Relaxed structures from a DFT study of O on Te's site in free-standing monolayer GaTe

They can include metastable forms and reference structures, such as a clean host or a free molecule. Learned potentials proposed many of the starting structures, and made any amorphous part.

A slab (Ga72OTe71, charge -1, net moment 1 μB), relaxed in r2SCAN+rVV10:
144
Lattice="24.3866 0 0 -12.1933 21.1194 0 0 0 21" pbc="T T F"
Te 0.001 2.345 7.862
Te 4.065 2.345 8.107
Te 20.322 2.345 8.106
Te -2.031 5.865 8.107
Te 2.032 5.866 8.107
Te 0 9.395 8.138
Te -10.16 19.945 8.108
Te -6.088 19.94 8.14
Te 6.088 19.939 8.14
Te 10.161 19.945 8.108
Te 8.121 2.348 8.191
Te 16.266 2.348 8.19
Te 12.193 2.352 8.198
Te 6.097 5.865 8.165
Te 10.161 5.865 8.202
Te 14.226 5.865 8.201
Te 18.291 5.865 8.164
Te -4.062 9.377 8.188
Te 4.064 9.377 8.189
Te 8.129 9.385 8.201
Te 12.194 9.385 8.209
Te 16.258 9.385 8.201
Te -6.103 12.902 8.196
Te -2.034 12.906 8.178
Te 2.035 12.906 8.179
Te 6.104 12.902 8.197
Te 10.162 12.905 8.202
Te 14.225 12.905 8.201
Te -8.135 16.43 8.19
Te -4.065 16.423 8.179
Te 0.001 16.425 8.187
Te 4.065 16.422 8.179
Te 8.136 16.43 8.19
Te 12.194 16.426 8.165
Te -2.03 19.947 8.18
Te 2.03 19.947 8.18
Ga 0.001 0.095 9.298
Ga -1.949 3.47 9.299
Ga 1.95 3.471 9.299
Ga 4.059 0.003 9.384
Ga 12.194 -0.001 9.446
Ga 20.327 0.003 9.383
Ga 6.057 3.514 9.419
Ga 18.33 3.514 9.418
Ga -4.04 7.007 9.417
Ga 0 7.033 9.382
Ga 4.041 7.007 9.418
Ga 16.272 7.03 9.45
Ga -2.02 10.552 9.426
Ga 2.021 10.551 9.427
Ga -4.065 14.078 9.444
Ga 0 14.074 9.438
Ga 4.065 14.078 9.444
Ga -10.176 17.635 9.419
Ga -6.097 17.612 9.428
Ga -2.036 17.6 9.439
Ga 2.036 17.601 9.439
Ga 6.097 17.612 9.428
Ga 10.177 17.635 9.419
Ga -4.076 21.111 9.429
Ga 4.077 21.112 9.428
Ga 10.152 3.514 9.457
Ga 14.235 3.514 9.457
Ga 8.115 7.03 9.451
Ga 12.194 7.034 9.461
Ga -6.088 10.552 9.455
Ga 6.089 10.552 9.456
Ga 10.158 10.561 9.461
Ga 14.229 10.561 9.461
Ga -8.13 14.088 9.456
Ga 8.13 14.089 9.456
Ga 12.194 14.095 9.451
Ga 0 0.435 11.729
Ga -1.652 3.299 11.729
Ga 1.653 3.3 11.73
Ga 4.041 0.013 11.815
Ga 20.346 0.013 11.814
Ga 5.98 3.502 11.846
Ga 18.408 3.502 11.845
Ga -3.991 6.946 11.844
Ga 3.992 6.945 11.845
Ga 0 7.012 11.814
Ga -10.205 17.708 11.846
Ga 10.205 17.708 11.846
Ga 12.194 -0.001 11.874
Ga 10.133 3.506 11.885
Ga 14.254 3.506 11.885
Ga 8.1 7.021 11.879
Ga 12.194 7.03 11.888
Ga 16.288 7.021 11.878
Ga -6.071 10.54 11.883
Ga -2.017 10.539 11.853
Ga 2.018 10.539 11.854
Ga 6.072 10.54 11.884
Ga 10.155 10.562 11.887
Ga 14.233 10.563 11.887
Ga -8.132 14.109 11.884
Ga -4.064 14.078 11.872
Ga 0 14.07 11.866
Ga 4.065 14.078 11.872
Ga 8.133 14.109 11.884
Ga 12.194 14.113 11.879
Ga -6.106 17.62 11.855
Ga -2.039 17.602 11.867
Ga 2.04 17.603 11.867
Ga 6.106 17.62 11.855
Ga -4.088 21.115 11.856
Ga 4.089 21.115 11.855
O 0 2.347 12.191
Te 3.867 2.36 13.027
Te 20.52 2.36 13.026
Te -1.945 5.687 13.025
Te 1.946 5.688 13.026
Te -10.271 20.109 13.027
Te 10.272 20.109 13.026
Te 8.056 2.343 13.099
Te 12.194 2.345 13.134
Te 16.331 2.343 13.099
Te 6.052 5.839 13.117
Te 18.336 5.839 13.116
Te 10.148 5.859 13.136
Te 14.24 5.859 13.135
Te -4.025 9.323 13.098
Te 0 9.35 13.108
Te 4.026 9.323 13.098
Te 8.117 9.377 13.135
Te 12.194 9.385 13.138
Te 16.271 9.376 13.134
Te -6.096 12.905 13.132
Te -2.031 12.888 13.119
Te 2.032 12.888 13.119
Te 6.097 12.905 13.133
Te 10.163 12.92 13.135
Te 14.224 12.92 13.135
Te -4.078 16.433 13.12
Te 0.001 16.424 13.115
Te 4.079 16.434 13.12
Te -8.163 16.489 13.099
Te 8.164 16.489 13.099
Te 12.194 16.478 13.117
Te -6.128 19.962 13.109
Te -2.047 19.952 13.121
Te 2.047 19.952 13.121
Te 6.128 19.962 13.109

A slab (Ga72OTe71, charge -1, net moment 1 μB), relaxed in r2SCAN+rVV10:
144
Lattice="24.3866 0 0 -12.1933 21.1194 0 0 0 21" pbc="T T F"
Te 0 2.351 7.859
Te 4.065 2.349 8.107
Te 20.322 2.349 8.106
Te -2.032 5.872 8.101
Te 2.033 5.873 8.102
Te 0 9.403 8.136
Te -10.161 19.95 8.109
Te -6.088 19.945 8.142
Te 6.088 19.945 8.142
Te 10.161 19.95 8.109
Te 8.121 2.353 8.192
Te 12.193 2.357 8.199
Te 16.265 2.353 8.191
Te 6.097 5.87 8.163
Te 10.162 5.87 8.203
Te 14.225 5.87 8.202
Te 18.289 5.87 8.163
Te -4.064 9.384 8.187
Te 4.065 9.384 8.187
Te 8.13 9.391 8.202
Te 12.193 9.391 8.211
Te 16.257 9.391 8.202
Te -6.103 12.908 8.198
Te -2.035 12.914 8.179
Te 2.036 12.914 8.179
Te 6.104 12.908 8.198
Te 10.162 12.911 8.205
Te 14.225 12.911 8.205
Te -8.136 16.436 8.193
Te -4.065 16.429 8.183
Te 0 16.432 8.189
Te 4.066 16.429 8.182
Te 8.137 16.436 8.193
Te 12.194 16.431 8.169
Te -2.03 19.952 8.183
Te 2.03 19.952 8.182
Ga 0.001 0.101 9.3
Ga -1.949 3.477 9.294
Ga 1.949 3.477 9.294
Ga 4.058 0.007 9.385
Ga 12.194 0.004 9.448
Ga 20.329 0.007 9.384
Ga 6.057 3.519 9.418
Ga 18.33 3.519 9.418
Ga -4.041 7.013 9.414
Ga 0 7.038 9.376
Ga 4.041 7.013 9.414
Ga -2.021 10.558 9.425
Ga 2.021 10.558 9.425
Ga -4.065 14.084 9.446
Ga 0 14.08 9.44
Ga 4.066 14.084 9.446
Ga -10.177 17.641 9.422
Ga -6.097 17.618 9.432
Ga -2.036 17.606 9.443
Ga 2.036 17.606 9.442
Ga 6.098 17.618 9.431
Ga 10.178 17.641 9.422
Ga -4.077 21.117 9.431
Ga 4.077 21.117 9.431
Ga 10.152 3.52 9.458
Ga 14.235 3.52 9.458
Ga 8.115 7.036 9.451
Ga 12.193 7.04 9.463
Ga 16.272 7.036 9.45
Ga -6.088 10.559 9.456
Ga 6.089 10.559 9.456
Ga 10.158 10.566 9.464
Ga 14.229 10.566 9.463
Ga -8.13 14.095 9.46
Ga 8.13 14.095 9.46
Ga 12.193 14.1 9.455
Ga 0.001 0.448 11.73
Ga -1.654 3.31 11.725
Ga 1.653 3.31 11.724
Ga 4.04 0.018 11.816
Ga 20.348 0.018 11.816
Ga 5.978 3.508 11.845
Ga 18.409 3.508 11.845
Ga -3.992 6.953 11.841
Ga 0 7.019 11.807
Ga 3.992 6.952 11.841
Ga -10.205 17.714 11.849
Ga 10.206 17.715 11.849
Ga 8.105 0.001 11.858
Ga 12.194 0.004 11.876
Ga 16.282 0.001 11.857
Ga 10.133 3.512 11.886
Ga 14.254 3.512 11.886
Ga 8.099 7.026 11.879
Ga 12.194 7.035 11.889
Ga 16.288 7.027 11.879
Ga -6.072 10.546 11.884
Ga -2.018 10.546 11.852
Ga 2.019 10.546 11.852
Ga 6.072 10.546 11.884
Ga 10.154 10.568 11.89
Ga 14.233 10.568 11.89
Ga -8.132 14.115 11.888
Ga -4.065 14.084 11.874
Ga 0 14.076 11.867
Ga 4.065 14.084 11.874
Ga 8.132 14.115 11.888
Ga 12.193 14.118 11.883
Ga -6.106 17.627 11.859
Ga -2.04 17.608 11.87
Ga 2.04 17.608 11.87
Ga 6.107 17.627 11.858
O 0 2.357 12.188
Te 3.865 2.366 13.024
Te 20.522 2.367 13.025
Te -1.945 5.697 13.021
Te 1.945 5.696 13.021
Te -10.273 20.116 13.029
Te 10.273 20.116 13.028
Te 8.055 2.35 13.1
Te 16.332 2.35 13.099
Te 12.194 2.351 13.136
Te 6.05 5.845 13.115
Te 18.337 5.845 13.115
Te 10.147 5.865 13.137
Te 14.24 5.865 13.137
Te -4.026 9.329 13.096
Te 4.026 9.329 13.097
Te 0 9.356 13.104
Te 8.116 9.381 13.136
Te 12.194 9.39 13.141
Te 16.271 9.381 13.136
Te -6.096 12.91 13.135
Te -2.031 12.894 13.12
Te 2.032 12.894 13.12
Te 6.097 12.91 13.135
Te 10.162 12.925 13.139
Te 14.225 12.925 13.139
Te -4.078 16.439 13.123
Te 0 16.43 13.117
Te 4.079 16.44 13.123
Te -8.163 16.495 13.102
Te 8.164 16.495 13.102
Te 12.194 16.483 13.121
Te -6.128 19.969 13.112
Te -2.047 19.958 13.124
Te 2.048 19.958 13.124
Te 6.129 19.969 13.111

A slab (Ga72OTe71, charge -1, net moment 1 μB), relaxed in HSE06:
144
Lattice="24.5458 0 0 -12.2729 21.2573 0 0 0 21" pbc="T T F"
Te 0 2.363 7.851
Te 4.094 2.359 8.093
Te 20.452 2.359 8.094
Te -2.044 5.91 8.095
Te 2.044 5.91 8.095
Te 0 9.459 8.138
Te -10.223 20.076 8.093
Te -6.127 20.071 8.135
Te 6.127 20.071 8.136
Te 10.223 20.076 8.093
Te 8.176 2.365 8.183
Te 12.273 2.368 8.194
Te 16.371 2.365 8.183
Te 6.136 5.905 8.162
Te 10.227 5.905 8.199
Te 14.319 5.905 8.199
Te 18.41 5.905 8.162
Te -4.09 9.441 8.184
Te 4.09 9.441 8.184
Te 8.182 9.447 8.199
Te 12.273 9.448 8.206
Te 16.364 9.447 8.199
Te -6.141 12.987 8.194
Te -2.048 12.992 8.178
Te 2.048 12.992 8.178
Te 6.141 12.987 8.194
Te 10.228 12.991 8.198
Te 14.318 12.99 8.198
Te -8.187 16.537 8.182
Te -4.09 16.53 8.177
Te 0 16.533 8.184
Te 4.091 16.53 8.177
Te 8.188 16.537 8.182
Te 12.273 16.533 8.159
Te -2.042 20.078 8.176
Te 2.042 20.078 8.176
Ga 0 0.093 9.28
Ga -1.965 3.497 9.281
Ga 1.966 3.497 9.28
Ga 4.083 0.004 9.366
Ga 12.273 0 9.434
Ga 20.463 0.004 9.366
Ga 6.096 3.535 9.404
Ga 10.218 3.538 9.445
Ga 14.329 3.538 9.445
Ga 18.45 3.535 9.404
Ga -4.064 7.055 9.405
Ga 0 7.077 9.368
Ga 4.064 7.055 9.405
Ga 8.167 7.077 9.44
Ga 16.379 7.077 9.44
Ga -6.127 10.623 9.447
Ga -2.035 10.622 9.418
Ga 2.035 10.622 9.418
Ga 6.127 10.623 9.446
Ga -8.182 14.183 9.445
Ga -4.091 14.171 9.436
Ga 0 14.168 9.431
Ga 4.091 14.171 9.435
Ga 8.183 14.183 9.445
Ga 12.273 14.189 9.439
Ga -6.137 17.727 9.416
Ga -2.048 17.716 9.43
Ga 2.049 17.716 9.43
Ga 6.138 17.727 9.416
Ga -10.241 17.753 9.402
Ga 10.241 17.753 9.402
Ga -4.102 21.252 9.416
Ga 4.103 21.252 9.416
Ga 12.273 7.082 9.451
Ga 10.224 10.631 9.451
Ga 14.322 10.631 9.452
Ga 0.001 0.448 11.737
Ga -1.662 3.322 11.738
Ga 1.662 3.321 11.738
Ga 4.061 0.016 11.824
Ga 20.486 0.017 11.824
Ga 0 7.051 11.826
Ga 8.158 -0.001 11.869
Ga 12.273 0 11.888
Ga 16.389 -0.002 11.869
Ga 6.019 3.523 11.857
Ga 10.199 3.53 11.9
Ga 14.347 3.53 11.899
Ga 18.527 3.523 11.858
Ga -4.015 6.994 11.859
Ga 4.016 6.994 11.859
Ga 8.152 7.068 11.894
Ga 12.273 7.078 11.904
Ga 16.395 7.068 11.894
Ga -6.111 10.611 11.901
Ga -2.032 10.608 11.871
Ga 2.032 10.608 11.871
Ga 6.111 10.611 11.901
Ga 10.221 10.633 11.904
Ga 14.326 10.633 11.904
Ga -8.185 14.203 11.9
Ga -4.091 14.172 11.889
Ga 0 14.164 11.885
Ga 4.091 14.172 11.889
Ga 8.185 14.203 11.899
Ga 12.273 14.207 11.893
Ga -6.148 17.736 11.868
Ga -2.052 17.719 11.883
Ga 2.053 17.719 11.883
Ga 6.148 17.737 11.869
Ga -10.269 17.827 11.856
Ga 10.27 17.826 11.856
O 0 2.364 12.18
Te 3.895 2.376 13.029
Te 20.651 2.375 13.03
Te -1.96 5.728 13.031
Te 1.96 5.727 13.031
Te -10.338 20.239 13.029
Te 10.339 20.239 13.028
Te 8.111 2.36 13.106
Te 12.273 2.361 13.14
Te 16.436 2.36 13.106
Te 6.09 5.877 13.12
Te 10.213 5.898 13.143
Te 14.334 5.898 13.143
Te 18.457 5.877 13.12
Te -4.054 9.387 13.108
Te 0 9.407 13.113
Te 4.054 9.387 13.108
Te 8.17 9.438 13.144
Te 12.273 9.448 13.149
Te 16.377 9.438 13.144
Te -6.136 12.991 13.141
Te -2.045 12.975 13.129
Te 2.045 12.974 13.129
Te 6.136 12.991 13.141
Te 10.23 13.007 13.143
Te 14.316 13.007 13.143
Te -4.105 16.543 13.128
Te 0 16.534 13.126
Te 4.105 16.543 13.128
Te -8.216 16.597 13.106
Te 8.217 16.597 13.106
Te 12.273 16.588 13.118
Te -6.171 20.096 13.11
Te -2.06 20.084 13.128
Te 2.06 20.084 13.128
Te 6.172 20.097 13.11

A slab (Ga72OTe71, charge -2), relaxed in r2SCAN+rVV10:
144
Lattice="24.3866 0 0 -12.1933 21.1194 0 0 0 21" pbc="T T F"
Te 0 2.345 7.874
Te 4.067 2.348 8.068
Te 20.32 2.348 8.068
Te -2.035 5.865 8.068
Te 2.036 5.865 8.068
Te 6.093 5.862 8.141
Te 18.295 5.862 8.141
Te 0.001 9.389 8.121
Te 12.194 16.43 8.141
Te -10.162 19.941 8.068
Te -6.092 19.942 8.122
Te 6.093 19.942 8.122
Te 10.163 19.941 8.068
Te 8.121 2.348 8.176
Te 16.266 2.348 8.176
Te 12.194 2.355 8.171
Te 10.163 5.864 8.181
Te 14.225 5.864 8.18
Te -4.063 9.376 8.175
Te 4.064 9.376 8.175
Te 8.13 9.386 8.18
Te 12.194 9.384 8.193
Te 16.258 9.386 8.18
Te -6.106 12.899 8.17
Te -2.033 12.904 8.159
Te 2.034 12.904 8.159
Te 6.107 12.899 8.171
Te 10.161 12.903 8.18
Te 14.227 12.903 8.18
Te -8.135 16.43 8.175
Te -4.065 16.424 8.159
Te 0 16.424 8.176
Te 4.066 16.423 8.159
Te 8.136 16.429 8.175
Te -2.032 19.945 8.16
Te 2.032 19.945 8.16
Ga 0 0.078 9.297
Ga -1.964 3.479 9.297
Ga 1.964 3.478 9.297
Ga 4.043 0.011 9.365
Ga 12.194 0.002 9.427
Ga 20.344 0.011 9.365
Ga 6.047 3.51 9.397
Ga 10.154 3.513 9.438
Ga 14.234 3.513 9.438
Ga 18.341 3.51 9.396
Ga -4.032 6.999 9.396
Ga 0 7.014 9.365
Ga 4.033 6.999 9.396
Ga 8.111 7.027 9.431
Ga 12.194 7.031 9.441
Ga 16.277 7.027 9.43
Ga -2.016 10.548 9.407
Ga 2.017 10.548 9.408
Ga -6.089 10.554 9.437
Ga 6.09 10.553 9.438
Ga 10.156 10.561 9.441
Ga 14.232 10.561 9.441
Ga -8.128 14.086 9.437
Ga -4.068 14.076 9.426
Ga 0.001 14.07 9.422
Ga 4.069 14.076 9.426
Ga 8.129 14.086 9.437
Ga 12.194 14.1 9.43
Ga -10.179 17.645 9.396
Ga -6.097 17.615 9.408
Ga -2.039 17.601 9.423
Ga 2.04 17.601 9.422
Ga 6.098 17.615 9.408
Ga 10.179 17.645 9.396
Ga -4.08 21.109 9.409
Ga 4.081 21.109 9.408
Ga 0 0.438 11.731
Ga -1.649 3.296 11.731
Ga 1.65 3.296 11.731
Ga 4.023 0.022 11.808
Ga 20.364 0.022 11.808
Ga 5.97 3.491 11.826
Ga 18.418 3.491 11.826
Ga -3.977 6.941 11.825
Ga 3.978 6.941 11.825
Ga 0.001 6.99 11.808
Ga -2.014 10.537 11.835
Ga 2.015 10.537 11.835
Ga -6.105 17.623 11.835
Ga 6.106 17.623 11.835
Ga -10.2 17.721 11.825
Ga 10.201 17.721 11.825
Ga -4.091 21.112 11.836
Ga 4.092 21.112 11.836
Ga 12.194 -0.001 11.861
Ga 10.138 3.5 11.868
Ga 14.25 3.5 11.868
Ga 8.092 7.016 11.863
Ga 12.194 7.026 11.868
Ga 16.295 7.016 11.863
Ga -6.069 10.546 11.867
Ga 6.07 10.546 11.867
Ga 10.152 10.563 11.868
Ga 14.236 10.563 11.868
Ga -8.125 14.107 11.867
Ga -4.065 14.077 11.86
Ga 0.001 14.065 11.851
Ga 4.066 14.077 11.86
Ga 8.126 14.107 11.867
Ga 12.194 14.12 11.862
Ga -2.043 17.604 11.851
Ga 2.044 17.604 11.851
O 0 2.344 12.188
Te 3.872 2.373 13.027
Te 20.515 2.373 13.027
Te -1.96 5.684 13.026
Te 1.961 5.684 13.026
Te -10.281 20.097 13.027
Te 10.282 20.097 13.026
Te 8.059 2.342 13.071
Te 12.194 2.347 13.126
Te 16.329 2.342 13.071
Te 6.042 5.833 13.095
Te 18.346 5.833 13.094
Te 10.15 5.856 13.117
Te 14.238 5.856 13.117
Te -4.026 9.325 13.07
Te 0.001 9.349 13.088
Te 4.027 9.325 13.071
Te 8.117 9.378 13.117
Te 12.194 9.384 13.113
Te 16.271 9.378 13.116
Te -6.099 12.903 13.125
Te -2.028 12.884 13.106
Te 2.03 12.884 13.106
Te 6.1 12.903 13.125
Te 10.161 12.918 13.116
Te 14.227 12.919 13.116
Te -4.08 16.437 13.106
Te 0 16.424 13.091
Te 4.081 16.437 13.106
Te -8.162 16.486 13.07
Te 8.163 16.486 13.071
Te 12.194 16.488 13.094
Te -6.127 19.962 13.089
Te -2.052 19.951 13.107
Te 2.053 19.952 13.106
Te 6.128 19.962 13.089

A slab (Ga72OTe71, charge -2), relaxed in r2SCAN+rVV10:
144
Lattice="24.3866 0 0 -12.1933 21.1194 0 0 0 21" pbc="T T F"
Te 0.002 2.354 7.876
Te 4.068 2.355 8.066
Te 20.321 2.356 8.067
Te -2.035 5.872 8.067
Te 2.036 5.872 8.066
Te 6.09 5.867 8.14
Te 18.297 5.867 8.14
Te 0 9.397 8.12
Te 12.193 16.438 8.14
Te -10.163 19.947 8.067
Te -6.09 19.947 8.119
Te 6.092 19.948 8.119
Te 10.164 19.947 8.068
Te 8.119 2.352 8.175
Te 12.194 2.361 8.168
Te 16.268 2.352 8.175
Te 10.162 5.87 8.178
Te 14.224 5.869 8.178
Te -4.063 9.381 8.175
Te 4.063 9.383 8.174
Te 8.129 9.393 8.178
Te 12.193 9.39 8.192
Te 16.258 9.392 8.178
Te -6.108 12.904 8.168
Te -2.032 12.91 8.157
Te 2.032 12.911 8.156
Te 6.108 12.905 8.168
Te 10.159 12.909 8.178
Te 14.227 12.909 8.178
Te -8.136 16.436 8.175
Te -4.065 16.43 8.156
Te 0 16.429 8.174
Te 4.066 16.431 8.155
Te 8.137 16.437 8.174
Te -2.033 19.95 8.157
Te 2.034 19.95 8.157
Ga 0.001 0.086 9.298
Ga -1.963 3.486 9.301
Ga 1.967 3.486 9.301
Ga 4.045 0.017 9.363
Ga 12.193 0.007 9.424
Ga 20.343 0.017 9.363
Ga 6.046 3.515 9.396
Ga 10.153 3.518 9.436
Ga 14.234 3.518 9.436
Ga 18.342 3.515 9.396
Ga -4.03 7.004 9.396
Ga 0.001 7.02 9.364
Ga 4.031 7.005 9.395
Ga 8.109 7.033 9.428
Ga 12.194 7.036 9.439
Ga 16.278 7.032 9.428
Ga -6.089 10.559 9.436
Ga -2.017 10.555 9.406
Ga 2.017 10.555 9.406
Ga 6.089 10.56 9.436
Ga 10.156 10.567 9.439
Ga 14.231 10.566 9.439
Ga -8.129 14.093 9.436
Ga -4.069 14.081 9.424
Ga 0 14.076 9.42
Ga 4.069 14.082 9.424
Ga 8.129 14.093 9.436
Ga 12.193 14.106 9.428
Ga -6.096 17.622 9.406
Ga -2.039 17.606 9.42
Ga 2.039 17.607 9.42
Ga 6.097 17.622 9.406
Ga -10.179 17.653 9.395
Ga 10.179 17.653 9.395
Ga -4.08 21.113 9.407
Ga 4.081 21.114 9.407
Ga -0.001 0.447 11.733
Ga -1.65 3.301 11.737
Ga 1.651 3.301 11.736
Ga 4.026 0.027 11.807
Ga 8.102 -0.002 11.833
Ga 16.285 -0.001 11.833
Ga 20.361 0.028 11.807
Ga 5.968 3.497 11.825
Ga 18.418 3.497 11.825
Ga -3.975 6.946 11.825
Ga 3.976 6.947 11.824
Ga 0 6.996 11.806
Ga -2.015 10.543 11.834
Ga 2.015 10.544 11.833
Ga 0 14.07 11.849
Ga -6.105 17.629 11.834
Ga -2.043 17.61 11.849
Ga 2.044 17.61 11.849
Ga 6.105 17.63 11.834
Ga -10.201 17.728 11.824
Ga 10.201 17.729 11.824
Ga 12.194 0.005 11.859
Ga 10.137 3.506 11.866
Ga 14.25 3.506 11.866
Ga 8.092 7.023 11.861
Ga 12.194 7.032 11.866
Ga 16.295 7.022 11.861
Ga -6.071 10.551 11.865
Ga 6.07 10.552 11.865
Ga 10.152 10.569 11.866
Ga 14.235 10.568 11.866
Ga -8.126 14.112 11.865
Ga -4.067 14.083 11.858
Ga 4.067 14.083 11.858
Ga 8.126 14.113 11.865
Ga 12.193 14.126 11.86
O 0.001 2.349 12.195
Te 3.873 2.376 13.03
Te 20.514 2.378 13.03
Te -1.959 5.692 13.028
Te 1.96 5.692 13.028
Te -10.281 20.102 13.025
Te 10.281 20.103 13.026
Te 8.058 2.346 13.069
Te 16.329 2.347 13.069
Te 12.194 2.354 13.124
Te 6.04 5.84 13.093
Te 18.347 5.839 13.094
Te 10.15 5.863 13.114
Te 14.238 5.862 13.115
Te -4.028 9.33 13.068
Te 4.028 9.331 13.068
Te 0 9.356 13.087
Te 8.116 9.385 13.114
Te 12.193 9.39 13.11
Te 16.27 9.384 13.115
Te -6.101 12.908 13.124
Te -2.028 12.889 13.104
Te 2.029 12.89 13.104
Te 6.101 12.909 13.123
Te 10.16 12.924 13.114
Te 14.226 12.923 13.114
Te -4.081 16.443 13.105
Te 0 16.429 13.088
Te 4.081 16.444 13.105
Te -8.163 16.492 13.068
Te 8.163 16.493 13.068
Te 12.193 16.493 13.092
Te -6.124 19.967 13.089
Te -2.053 19.957 13.105
Te 2.054 19.958 13.104
Te 6.125 19.968 13.089

A slab (Ga72OTe71, charge -2, net moment 2 μB), relaxed in r2SCAN+rVV10:
144
Lattice="24.3866 0 0 -12.1933 21.1194 0 0 0 21" pbc="T T F"
Te -0.001 2.344 7.847
Te 4.069 2.342 8.09
Te 20.32 2.341 8.088
Te -2.032 5.871 8.104
Te 2.033 5.873 8.101
Te 0.003 9.392 8.126
Te 12.195 16.421 8.148
Te -6.085 19.947 8.132
Te 6.084 19.944 8.138
Te -10.16 19.951 8.101
Te 10.158 19.952 8.095
Te 8.123 2.345 8.174
Te 12.196 2.347 8.182
Te 16.26 2.344 8.174
Te 6.1 5.872 8.166
Te 10.162 5.875 8.201
Te 14.225 5.872 8.207
Te 18.288 5.874 8.161
Te -4.067 9.373 8.175
Te 4.063 9.375 8.176
Te 8.133 9.381 8.19
Te 12.192 9.382 8.197
Te 16.259 9.381 8.188
Te -6.102 12.907 8.201
Te -2.035 12.914 8.179
Te 2.035 12.911 8.186
Te 6.102 12.91 8.195
Te 10.162 12.911 8.207
Te 14.226 12.914 8.199
Te -8.137 16.425 8.173
Te -4.061 16.416 8.166
Te -0.003 16.418 8.173
Te 4.066 16.415 8.166
Te 8.132 16.425 8.174
Te -2.028 19.952 8.183
Te 2.028 19.955 8.176
Ga -0.003 0.098 9.287
Ga -1.953 3.468 9.285
Ga 1.952 3.47 9.284
Ga 4.062 0.006 9.372
Ga 8.117 -0.001 9.423
Ga 12.195 0.006 9.444
Ga 16.266 -0.002 9.423
Ga 20.327 0.006 9.371
Ga 6.062 3.511 9.408
Ga 18.326 3.512 9.407
Ga -4.043 7.013 9.412
Ga 0.001 7.038 9.375
Ga 4.042 7.014 9.412
Ga 8.119 7.038 9.449
Ga 16.273 7.038 9.449
Ga -2.022 10.549 9.422
Ga 2.022 10.547 9.424
Ga -4.063 14.084 9.444
Ga -0.002 14.08 9.44
Ga 4.067 14.084 9.445
Ga 12.196 14.101 9.448
Ga -10.176 17.632 9.408
Ga -6.096 17.609 9.419
Ga -2.035 17.596 9.435
Ga 2.034 17.598 9.434
Ga 6.095 17.607 9.421
Ga 10.176 17.633 9.407
Ga 10.155 3.514 9.451
Ga 14.233 3.511 9.452
Ga 12.192 7.043 9.462
Ga -6.09 10.549 9.454
Ga 6.091 10.552 9.453
Ga 10.16 10.557 9.46
Ga 14.229 10.559 9.459
Ga -8.131 14.095 9.454
Ga 8.128 14.095 9.455
Ga -0.001 0.442 11.717
Ga -1.653 3.296 11.719
Ga 1.655 3.298 11.719
Ga 4.043 0.017 11.804
Ga 20.347 0.017 11.803
Ga 5.983 3.499 11.84
Ga 18.406 3.502 11.841
Ga -3.993 6.952 11.841
Ga 0.001 7.016 11.807
Ga 3.992 6.952 11.84
Ga -10.203 17.707 11.841
Ga 10.207 17.709 11.842
Ga 8.104 0.002 11.851
Ga 12.195 0.005 11.872
Ga 16.279 0.001 11.851
Ga 10.135 3.506 11.888
Ga 14.253 3.503 11.886
Ga 8.103 7.029 11.879
Ga 12.193 7.039 11.89
Ga 16.289 7.029 11.878
Ga -6.07 10.537 11.889
Ga -2.019 10.535 11.858
Ga 2.019 10.533 11.857
Ga 6.073 10.539 11.891
Ga 10.155 10.56 11.893
Ga 14.235 10.563 11.895
Ga -8.133 14.117 11.883
Ga -4.063 14.084 11.873
Ga -0.002 14.075 11.868
Ga 4.067 14.084 11.874
Ga 8.131 14.117 11.884
Ga 12.196 14.121 11.877
Ga -6.106 17.618 11.855
Ga -2.039 17.598 11.869
Ga 2.038 17.6 11.871
Ga 6.105 17.617 11.853
O 0 2.345 12.184
Te 3.867 2.357 13.022
Te 20.523 2.355 13.024
Te -1.945 5.689 13.012
Te 1.947 5.691 13.015
Te -10.273 20.12 13.011
Te 10.272 20.122 13.016
Te 8.053 2.34 13.107
Te 12.196 2.34 13.146
Te 16.331 2.34 13.105
Te 6.053 5.843 13.106
Te 18.335 5.846 13.112
Te 10.148 5.868 13.136
Te 14.241 5.865 13.13
Te -4.027 9.314 13.11
Te 0.002 9.34 13.116
Te 4.024 9.314 13.11
Te 8.119 9.371 13.149
Te 16.275 9.37 13.149
Te -6.097 12.914 13.128
Te -2.032 12.895 13.12
Te 2.032 12.892 13.114
Te 6.098 12.917 13.135
Te 10.164 12.93 13.13
Te 14.224 12.934 13.137
Te -4.077 16.43 13.131
Te -0.003 16.419 13.129
Te 4.081 16.43 13.131
Te -8.166 16.487 13.107
Te 8.163 16.488 13.105
Te 12.196 16.477 13.121
Te -6.13 19.972 13.102
Te -2.047 19.959 13.113
Te 2.047 19.961 13.12
Te 6.129 19.97 13.096
Te 12.192 9.382 13.153
